Relaxed structures from a DFT study of W on Al's site in Al7BN8 (Cm)

They can include metastable forms and reference structures, such as a clean host or a free molecule. Learned potentials proposed many of the starting structures, and made any amorphous part.

A periodic cell (Al41B6N48W, net moment 3 μB), relaxed in DD-RSH-CAM:
96
Lattice="9.7657 0 0.0055 4.8829 -9.1373 0.0027 -0.0177 0 -10.5579" pbc="T T T"
Al 5.009 -6.097 -10.537
N 12.877 -6.109 -10.529
N 8.002 -3.055 -10.52
Al 9.875 -3.049 -10.531
N 5.5 -7.649 -9.643
N 10.251 -7.591 -9.628
Al 12.222 -7.587 -9.637
W 7.596 -7.547 -9.558
Al 2.497 -4.61 -9.641
N 5.478 -4.551 -9.636
Al 7.367 -4.57 -9.61
N 10.382 -4.586 -9.626
N 5.498 -1.559 -9.632
Al 7.379 -1.568 -9.632
Al 2.474 -1.534 -9.648
N 10.367 -1.503 -9.635
Al 4.961 -7.602 -7.858
Al 4.959 -4.585 -7.854
Al 4.959 -1.521 -7.853
Al 9.88 -7.629 -7.78
N 12.786 -7.491 -7.801
N 3.037 -4.708 -7.794
Al 9.83 -4.548 -7.85
N 7.921 -4.366 -7.756
N 7.93 -1.636 -7.793
Al 9.846 -1.533 -7.849
N 3.042 -1.416 -7.802
N 7.976 -7.814 -7.585
N 5.537 -6.095 -6.99
Al 7.38 -6.067 -7.019
N 10.599 -6.078 -7.002
B 12.226 -6.079 -6.988
Al 2.504 -3.056 -6.98
N 5.708 -3.045 -7.012
B 7.353 -3.036 -6.99
N 10.434 -3.043 -6.989
N 0.831 -0.002 -7.003
N 5.564 -0.023 -6.977
Al 7.397 -0.009 -6.97
B 2.462 -0.02 -6.931
N 12.751 -6.096 -5.399
N 7.866 -3.029 -5.393
N 2.98 -0.037 -5.365
Al 4.884 -6.094 -5.278
N 8.013 -6.078 -5.269
Al 9.886 -6.086 -5.251
N 3.138 -3.056 -5.258
Al 5.016 -3.047 -5.26
Al 9.762 -3.045 -5.278
Al 4.881 -0.014 -5.267
Al 0.134 -0.004 -5.25
N 8.024 0.001 -5.246
N 5.502 -7.591 -4.359
Al 7.383 -7.578 -4.386
N 10.38 -7.64 -4.364
Al 12.262 -7.648 -4.367
N 5.494 -4.593 -4.362
Al 7.374 -4.59 -4.391
Al 2.501 -4.543 -4.372
N 10.388 -4.542 -4.362
Al 2.489 -1.583 -4.36
N 5.502 -1.505 -4.351
Al 7.381 -1.488 -4.358
N 10.376 -1.555 -4.348
Al 4.969 -7.627 -2.583
Al 9.843 -7.605 -2.588
N 7.925 -4.677 -2.563
Al 4.963 -4.554 -2.584
Al 9.846 -4.579 -2.592
Al 4.96 -1.547 -2.581
Al 9.839 -1.518 -2.573
N 12.813 -7.751 -2.519
N 7.928 -7.497 -2.544
N 3.046 -4.446 -2.523
N 3.039 -1.677 -2.528
N 7.924 -1.391 -2.507
B 7.35 -6.047 -1.773
N 5.711 -6.086 -1.747
N 10.45 -6.093 -1.737
Al 12.284 -6.098 -1.709
B 2.461 -3.059 -1.724
Al 7.39 -3.052 -1.691
N 10.594 -3.053 -1.729
N 5.551 -3.048 -1.712
N 0.66 -0.005 -1.721
Al 2.493 -0.018 -1.747
N 5.72 -0.002 -1.75
B 7.348 -0.005 -1.734
N 7.914 -5.966 -0.284
N 12.736 -9.134 -0.108
N 2.991 -3.068 -0.126
Al 9.795 -6.037 -0.035
Al 4.891 -3.057 0.002
N 3.16 -0.088 -0.039
Al 0.003 -0.005 -0.004
Al 5.049 -0.043 -0.005
